Relaxed point defects in V2CdC (P63/mmc)

Each is one defect in a periodic cell, named by the atoms that it adds and removes. Nearby atoms may have rearranged, and its site needn't be the most stable one. Unless it was free, the lattice is the bulk crystal's, which may come from another functional.

One C vacancy (C23Cd24V48, net moment 2 μB), relaxed in r2SCAN:
95
Lattice="-8.9457 -5.1648 0 8.9457 -5.1648 0 0 0 13.6916" pbc="T T T"
C -4.472 -7.745 0.001
C -1.492 -7.746 0.005
C 1.495 -7.74 0.001
C 4.474 -7.745 0.001
C -2.981 -5.163 0.001
C 0.001 -5.163 0.001
C 2.983 -5.163 0.001
C 5.964 -5.161 0.005
C -1.493 -2.586 0.001
V -1.217 -9.624 0.817
V -5.977 -6.876 1.006
V -2.974 -6.889 1.021
V 0.004 -6.897 1.013
V 2.991 -6.889 1.028
V -7.432 -4.3 1.047
V -4.458 -4.294 1.032
V -1.482 -4.306 1.028
V 1.492 -4.317 1.032
V 4.481 -4.305 1.021
V -2.968 -1.716 1.013
V 0.01 -1.739 1.047
Cd -2.963 -8.616 3.387
Cd -0.001 -8.612 3.408
Cd -7.448 -6.027 3.434
Cd -4.473 -6.027 3.419
Cd -1.488 -6.03 3.418
Cd 1.499 -6.035 3.421
Cd 4.481 -6.022 3.418
Cd 7.46 -6.018 3.408
Cd 0.006 -3.456 3.424
Cd -5.948 -3.438 3.424
Cd -2.967 -3.442 3.421
Cd 2.986 -3.438 3.419
V -1.489 -9.467 5.822
V 1.492 -9.463 5.814
V -5.959 -6.886 5.82
V -2.979 -6.887 5.812
V 0 -6.886 5.814
V 2.985 -6.883 5.815
V 5.966 -6.883 5.814
V -4.469 -4.304 5.815
V -1.49 -4.305 5.815
V 1.495 -4.304 5.815
V 4.477 -4.303 5.812
V -0.002 -1.722 5.814
C 0.001 -10.328 6.846
C -4.472 -7.745 6.846
C -1.488 -7.744 6.849
C 1.494 -7.742 6.846
C 4.474 -7.745 6.846
C -5.962 -5.161 6.844
C -2.982 -5.166 6.846
C 0.001 -5.163 6.846
C 2.985 -5.16 6.846
C 5.965 -5.165 6.849
C -1.491 -2.584 6.846
C 1.491 -2.581 6.844
V -2.984 -8.604 7.873
V 0.005 -8.604 7.879
V -7.454 -6.023 7.871
V -4.475 -6.023 7.881
V -1.492 -6.022 7.877
V 1.493 -6.021 7.877
V 4.471 -6.022 7.877
V -5.963 -3.443 7.879
V -2.982 -3.443 7.877
V 0.002 -3.44 7.879
V 2.981 -3.439 7.881
V -1.489 -0.863 7.879
Cd -1.496 -9.463 10.259
Cd -5.98 -6.874 10.306
Cd -2.983 -6.888 10.274
Cd -0.003 -6.87 10.269
Cd 2.97 -6.884 10.272
Cd 5.951 -6.888 10.269
Cd -7.458 -4.307 10.285
Cd -4.478 -4.304 10.275
Cd -1.497 -4.291 10.272
Cd 1.491 -4.295 10.275
Cd 4.476 -4.298 10.274
Cd 0.004 -1.713 10.285
V -0.008 -8.587 12.646
V 7.435 -6.025 12.646
V -2.966 -8.614 12.687
V 2.971 -8.61 12.68
V -4.479 -6.02 12.672
V -1.489 -6.008 12.661
V 1.485 -6.019 12.665
V 4.461 -6.031 12.661
V -2.988 -3.437 12.665
V -0.002 -3.429 12.68
V 2.977 -3.437 12.672
V -7.726 -5.866 12.876
C -5.962 -5.165 13.688
C 1.494 -2.58 13.688
